Relaxed crystal structures

RuVF6 (R-3), relaxed in r2SCAN+rVV10:
{"group": "R-3", "cell": {"a": 4.916, "c": 13.622}, "sites": [["Ru", "3a", 0, 0, 0], ["V", "3b", 0, 0, 0.5], ["F", "18f", 0.3191, 0.3405, 0.0847]]}

FeRuF6 (R-3), relaxed in r2SCAN+rVV10:
{"group": "R-3", "cell": {"a": 4.919, "c": 13.719}, "sites": [["Ru", "3a", 0, 0, 0], ["Fe", "3b", 0, 0, 0.5], ["F", "18f", 0.315, 0.3361, 0.0843]]}

Li2RuF6 (P42/mnm), relaxed in r2SCAN+rVV10:
{"group": "P4_2/mnm", "cell": {"a": 4.569, "c": 9.081}, "sites": [["Ru", "2a", 0, 0, 0], ["Li", "4e", 0, 0, 0.3319], ["F", "4f", 0.2925, 0.2925, 0], ["F", "8j", 0.303, 0.303, 0.3382]]}

RhRuF6 (R-3), relaxed in r2SCAN+rVV10:
{"group": "R-3", "cell": {"a": 4.877, "c": 13.607}, "sites": [["Ru", "3a", 0, 0, 0], ["Rh", "3b", 0, 0, 0.5], ["F", "18f", 0.3323, 0.3287, 0.0842]]}

RuIrF6 (R-3), relaxed in r2SCAN+rVV10:
{"group": "R-3", "cell": {"a": 4.912, "c": 13.605}, "sites": [["Ru", "3a", 0, 0, 0], ["Ir", "3b", 0, 0, 0.5], ["F", "18f", 0.3349, 0.3296, 0.0844]]}

RuIrF8 (C2), relaxed in r2SCAN+rVV10:
{"group": "C2", "cell": {"a": 9.681, "b": 5.558, "c": 6.682, "beta": 136.33}, "sites": [["Ru", "2a", 0, 0, 0], ["Ir", "2b", 0, 0.2463, 0.5], ["F", "4c", 0.0365, 0.9898, 0.7452], ["F", "4c", 0.293, 0.2385, 0.7557], ["F", "4c", 0.7927, 0.2123, 0.7546], ["F", "4c", 0.0388, 0.469, 0.7445]]}

Li3Ru2F12 (Cmm2), relaxed in r2SCAN+rVV10:
{"group": "Cmm2", "cell": {"a": 6.541, "b": 6.624, "c": 8.832}, "sites": [["Ru", "2a", 0, 0, 0], ["Ru", "2b", 0, 0.5, 0.4966], ["Li", "2a", 0, 0, 0.6503], ["Li", "2b", 0, 0.5, 0.1624], ["Li", "2b", 0, 0.5, 0.8364], ["F", "4d", 0.2936, 0, -0.0025], ["F", "4e", 0, 0.2035, 0.1462], ["F", "4e", 0, 0.1952, 0.8392], ["F", "4d", 0.3073, 0, 0.3403], ["F", "4d", 0.3035, 0, 0.6596], ["F", "4e", 0, 0.2183, 0.5032]]}

BaRuF6 (R-3), relaxed in r2SCAN+rVV10:
{"group": "R-3", "cell": {"a": 7.336, "c": 7.088}, "sites": [["Ru", "3a", 0, 0, 0], ["Ba", "3b", 0, 0, 0.5], ["F", "18f", 0.0635, 0.2353, 0.1613]]}
